Relaxed structures: Y2Pt6Si

Films of Y2Pt6Si with (0001) faces were cut to different thicknesses. Each has the bulk's composition, and bare surfaces. Indices refer to the conventional cell of the ordered crystal (R-3m). The in-plane lattice was held at the bulk's, and all atoms relaxed.

The (0001) surface of Y2Pt6Si (R-3m), 5.8 Å film, relaxed in r2SCAN:
9
Lattice="5.6181 0 0 -2.8091 4.8654 0 0 0 16.4967" pbc="T T F"
Pt 2.809 0.039 6.555
Pt 1.439 2.413 6.555
Pt 4.179 2.413 6.555
Y 0 0 7.429
Si 0 3.244 8.248
Y 2.809 1.622 9.068
Pt 0 1.582 9.941
Pt -1.439 4.074 9.941
Pt 1.439 4.074 9.941

The (0001) surface of Y2Pt6Si (R-3m), 5.8 Å film, relaxed in PBEsol:
9
Lattice="5.5793 0 0 -2.7897 4.8318 0 0 0 16.4967" pbc="T T F"
Pt 2.79 0.041 6.556
Pt 1.43 2.396 6.556
Pt 4.149 2.396 6.556
Y 0 0 7.439
Si 0 3.221 8.248
Y 2.79 1.611 9.058
Pt 0 1.57 9.941
Pt -1.43 4.047 9.941
Pt 1.43 4.047 9.941

The (0001) surface of Y2Pt6Si (R-3m), 11.5 Å film, relaxed in r2SCAN:
18
Lattice="5.6181 0 0 -2.8091 4.8654 0 0 0 22.2543" pbc="T T F"
Pt 2.809 0.043 6.531
Pt 1.441 2.411 6.531
Pt 4.177 2.411 6.531
Y 0 0 7.416
Si 0 3.244 8.228
Y 2.809 1.622 9.117
Pt 0 1.615 9.982
Pt -1.411 4.058 9.982
Pt 1.411 4.058 9.982
Pt 1.398 0.807 12.272
Pt 4.22 0.807 12.272
Pt 2.809 3.251 12.272
Y 0 3.244 13.137
Si 2.809 1.622 14.026
Y 0 0 14.838
Pt -1.368 2.454 15.723
Pt 1.368 2.454 15.723
Pt 0 4.823 15.723

The (0001) surface of Y2Pt6Si (R-3m), 11.5 Å film, relaxed in PBEsol:
18
Lattice="5.5793 0 0 -2.7897 4.8318 0 0 0 22.2543" pbc="T T F"
Pt 2.79 0.044 6.547
Pt 1.433 2.394 6.547
Pt 4.146 2.394 6.547
Y 0 0 7.445
Si 0 3.221 8.244
Y 2.79 1.611 9.129
Pt 0 1.604 9.999
Pt -1.401 4.03 9.999
Pt 1.401 4.03 9.999
Pt 1.389 0.802 12.255
Pt 4.19 0.802 12.255
Pt 2.79 3.228 12.255
Y 0 3.221 13.126
Si 2.79 1.611 14.011
Y 0 0 14.809
Pt -1.357 2.438 15.707
Pt 1.357 2.438 15.707
Pt 0 4.788 15.707

The (0001) surface of Y2Pt6Si (R-3m), 17.3 Å film, relaxed in r2SCAN:
27
Lattice="5.6181 0 0 -2.8091 4.8654 0 0 0 28.0119" pbc="T T F"
Pt 2.809 0.042 6.522
Pt 1.441 2.412 6.522
Pt 4.177 2.412 6.522
Y 0 0 7.415
Si 0 3.244 8.23
Y 2.809 1.622 9.113
Pt 0 1.613 9.979
Pt -1.412 4.059 9.979
Pt 1.412 4.059 9.979
Pt 1.394 0.805 12.268
Pt 4.224 0.805 12.268
Pt 2.809 3.256 12.268
Y 0 3.244 13.073
Si 2.809 1.622 14.006
Y 0 0 14.939
Pt -1.394 2.439 15.743
Pt 1.394 2.439 15.743
Pt 0 4.853 15.743
Pt 0 1.63 18.033
Pt -1.397 4.05 18.033
Pt 1.397 4.05 18.033
Y 2.809 1.622 18.899
Si 0 0 19.782
Y 0 3.244 20.597
Pt 1.441 0.832 21.49
Pt 4.177 0.832 21.49
Pt 2.809 3.202 21.49

The (0001) surface of Y2Pt6Si (R-3m), 17.3 Å film, relaxed in PBEsol:
27
Lattice="5.5793 0 0 -2.7897 4.8318 0 0 0 28.0119" pbc="T T F"
Pt 2.79 0.043 6.554
Pt 1.432 2.394 6.554
Pt 4.147 2.394 6.554
Y 0 0 7.456
Si 0 3.221 8.259
Y 2.79 1.611 9.133
Pt 0 1.602 10.012
Pt -1.402 4.031 10.012
Pt 1.402 4.031 10.012
Pt 1.384 0.799 12.27
Pt 4.195 0.799 12.27
Pt 2.79 3.234 12.27
Y 0 3.221 13.079
Si 2.79 1.611 14.006
Y 0 0 14.933
Pt -1.384 2.422 15.742
Pt 1.384 2.422 15.742
Pt 0 4.819 15.742
Pt 0 1.619 18
Pt -1.387 4.022 18
Pt 1.387 4.022 18
Y 2.79 1.611 18.879
Si 0 0 19.752
Y 0 3.221 20.555
Pt 1.432 0.827 21.458
Pt 4.147 0.827 21.458
Pt 2.79 3.178 21.458
